Relaxed surfaces of PtCu4 (I4/m)

Miller indices refer to the conventional cell with roughly a = 5.8 Å, c = 3.7 Å. A slab's termination, or an adsorbate's site, needn't be the most stable one. Unless it was free, the lattice is the bulk crystal's, which may come from another functional.

A (121) slab (24 Cu and 6 Pt atoms), relaxed in r2SCAN:
30
Lattice="4.4763 0 0 -2.1628 6.504 0 0 0 24.8505" pbc="T T F"
Cu 1.489 2.549 7.141
Pt 3.704 1.24 7.156
Cu -0.779 3.856 7.185
Cu 1.525 5.172 7.16
Cu -0.704 6.443 7.156
Cu 0.761 1.267 9.25
Pt 0.78 3.877 9.246
Cu -1.448 5.207 9.225
Cu 3.001 2.549 9.284
Cu 0.772 6.492 9.265
Cu 2.245 1.32 11.345
Cu 0.003 2.613 11.378
Cu 2.313 3.895 11.355
Cu 0.062 5.183 11.388
Pt 2.308 6.503 11.369
Cu 1.539 0.023 13.473
Cu 3.773 1.316 13.506
Pt 1.548 2.637 13.482
Cu -0.682 3.957 13.463
Cu 1.543 5.245 13.496
Cu 3.018 0.087 15.566
Cu 0.781 1.369 15.601
Cu 3.084 2.648 15.586
Cu 0.827 3.933 15.625
Pt -1.4 5.262 15.604
Cu 0.053 0.087 17.709
Pt 2.315 1.396 17.694
Cu 0.084 2.697 17.695
Cu 2.331 3.968 17.691
Cu 0.158 5.284 17.666

A (101) slab (20 Cu and 5 Pt atoms), relaxed in r2SCAN:
25
Lattice="4.4763 0 0 0.7712 4.4094 0 0 0 29.2341" pbc="T T F"
Cu 4.448 2.254 7.33
Cu 2.214 1.142 7.843
Pt 5.224 4.398 8.334
Cu 2.956 3.262 8.991
Cu 0.769 2.129 9.668
Cu 2.949 0.983 10.244
Cu 1.476 4.279 10.883
Pt 3.7 3.112 11.506
Cu 1.453 1.94 12.112
Cu 3.703 0.828 12.758
Cu 2.163 4.101 13.361
Cu 4.414 2.985 14.008
Pt 2.163 1.817 14.617
Cu 4.388 0.65 15.226
Cu 2.933 3.943 15.873
Cu 0.622 2.807 16.476
Cu 2.872 1.695 17.122
Pt 0.625 0.522 17.728
Cu 3.62 3.765 18.351
Cu 1.376 2.652 18.991
Cu 3.556 1.506 19.566
Cu 1.369 0.373 20.243
Pt 4.349 3.646 20.9
Cu 2.111 2.493 21.391
Cu 4.354 1.381 21.904

A (231) slab (28 Cu and 7 Pt atoms), relaxed in r2SCAN:
35
Lattice="4.4763 0 0 -0.6204 9.3818 0 0 0 24.1816" pbc="T T F"
Cu 3.662 2.676 7.301
Cu 1.467 1.44 7.487
Pt 3.691 0.192 7.744
Cu 0.828 8.333 8.019
Cu 3.066 7.101 8.288
Cu 0.782 5.886 8.578
Cu 3.065 4.613 8.803
Pt 0.83 3.369 9.073
Cu 3.002 2.03 9.526
Cu 0.751 0.782 9.765
Cu 2.294 8.887 10.069
Cu 0.083 7.623 10.308
Pt 2.32 6.325 10.614
Cu 0.068 5.047 10.941
Cu 2.312 3.794 11.206
Cu 0.029 2.564 11.494
Cu 2.254 1.293 11.781
Pt 0 0 12.091
Cu 1.602 8.088 12.4
Cu 3.827 6.817 12.688
Cu 1.544 5.587 12.975
Cu 3.788 4.335 13.241
Pt 1.536 3.057 13.567
Cu 3.773 1.758 13.874
Cu 1.562 0.495 14.113
Cu 3.105 8.6 14.416
Cu 0.854 7.352 14.655
Pt 3.026 6.013 15.108
Cu 0.791 4.769 15.378
Cu 3.074 3.496 15.603
Cu 0.79 2.281 15.893
Cu 3.028 1.048 16.163
Pt 0.165 9.19 16.437
Cu 2.389 7.942 16.695
Cu 0.194 6.706 16.881

A (110) slab (16 Cu and 4 Pt atoms), relaxed in r2SCAN:
20
Lattice="3.7159 0 0 1.858 4.0725 0 0 0 29.6883" pbc="T T F"
Cu 3.716 0.899 7.272
Cu 1.858 2.432 7.946
Pt 3.716 4.035 8.682
Cu 3.716 1.62 9.612
Cu 1.858 3.232 10.37
Cu 1.858 0.832 11.166
Cu 3.716 2.448 11.965
Pt 3.716 0.007 12.806
Cu 1.858 1.629 13.653
Cu 3.716 3.23 14.432
Cu 3.716 0.843 15.257
Cu 1.858 2.444 16.035
Pt 3.716 4.066 16.882
Cu 3.716 1.624 17.724
Cu 1.858 3.24 18.522
Cu 1.858 0.84 19.318
Cu 3.716 2.452 20.077
Pt 3.716 0.038 21.007
Cu 1.858 1.64 21.743
Cu 3.716 3.174 22.416
